Relaxed structures: I4/mmm NbPd3(001) on Fm-3m NaCl(100)

1 cell of NbPd3(001) on 1 of NaCl(100), with [010] along [011]; the film is strained by +0.8% and +0.8% in the plane and −0.6% along its normal. The learned potential PET-MAD placed the film on the substrate, for up to three pairs of terminations. DFT then relaxed up to 6 Å on each side of the interface, with the rest of the substrate held and the rest of the film rigid, and the same atoms of each slab alone.

The interface (7 Cl, 7 Na, 3 Nb and 9 Pd atoms), relaxed in r2SCAN+rVV10:
26
Lattice="3.9255 0 0 0 3.9255 0 0 0 43.2" pbc="T T F"
Cl 1.966 1.96 6.987
Na 0.003 3.925 7.093
Na 1.974 1.968 9.8
Cl 0.003 3.925 9.832
Na 0 0 12.599
Cl 1.963 1.963 12.599
Cl 0 0 15.374
Na 1.963 1.963 15.374
Na 0 0 18.15
Cl 1.963 1.963 18.15
Na 1.964 1.962 20.923
Cl 0.001 3.925 20.941
Cl 1.963 1.961 23.725
Na 0 3.924 23.732
Nb 1.963 1.96 26.385
Pd 0 3.922 26.535
Pd 0 1.96 28.437
Pd 1.963 3.922 28.437
Pd 1.962 1.96 30.423
Nb 0 3.922 30.415
Pd 0 1.959 32.382
Pd 1.963 3.922 32.382
Nb 1.965 1.963 34.401
Pd 3.922 3.924 34.376
Pd 0 1.961 36.228
Pd 1.962 3.924 36.228

The strained slab of I4/mmm NbPd3(001) alone (3 Nb and 9 Pd atoms), relaxed in r2SCAN+rVV10:
12
Lattice="3.9255 0 0 0 3.9255 0 0 0 23.04" pbc="T T F"
Pd 3.921 3.912 6.618
Nb 1.96 1.949 6.7
Pd 3.922 1.949 8.596
Pd 1.96 3.911 8.596
Pd 1.959 1.948 10.603
Nb 3.922 3.912 10.628
Pd 3.922 1.948 12.565
Pd 1.96 3.911 12.565
Nb 1.962 1.952 14.583
Pd 3.919 3.912 14.559
Pd 3.923 1.95 16.411
Pd 1.959 3.913 16.411

The interface (7 Cl, 7 Na, 3 Nb and 9 Pd atoms), relaxed in r2SCAN+rVV10:
26
Lattice="3.9255 0 0 0 3.9255 0 0 0 43.2" pbc="T T F"
Cl 1.966 1.96 7.024
Na 0.003 3.925 7.13
Na 1.974 1.968 9.838
Cl 0.003 3.925 9.869
Na 0 0 12.636
Cl 1.963 1.963 12.636
Cl 0 0 15.412
Na 1.963 1.963 15.412
Na 0 0 18.187
Cl 1.963 1.963 18.187
Na 1.952 1.959 20.966
Cl 3.915 3.921 20.963
Cl 1.941 1.951 23.747
Na 3.901 3.908 23.751
Pd 3.877 1.881 26.379
Pd 1.914 3.842 26.378
Nb 1.913 1.877 28.235
Pd 3.876 3.844 28.228
Pd 3.876 1.88 30.247
Pd 1.913 3.843 30.247
Pd 1.916 1.879 32.215
Nb 3.874 3.842 32.183
Pd 3.879 1.879 34.201
Pd 1.918 3.842 34.202
Nb 1.915 1.883 36.09
Pd 3.876 3.844 36.168

The strained slab of I4/mmm NbPd3(001) alone (3 Nb and 9 Pd atoms), relaxed in r2SCAN+rVV10:
12
Lattice="3.9255 0 0 0 3.9255 0 0 0 23.04" pbc="T T F"
Pd 3.879 1.879 6.63
Pd 1.916 3.842 6.63
Nb 1.916 1.879 8.477
Pd 3.878 3.842 8.46
Pd 3.879 1.879 10.491
Pd 1.915 3.842 10.491
Nb 3.876 3.842 12.425
Pd 1.918 1.879 12.457
Pd 3.881 1.878 14.443
Pd 1.92 3.841 14.444
Nb 1.917 1.882 16.332
Pd 3.878 3.844 16.41
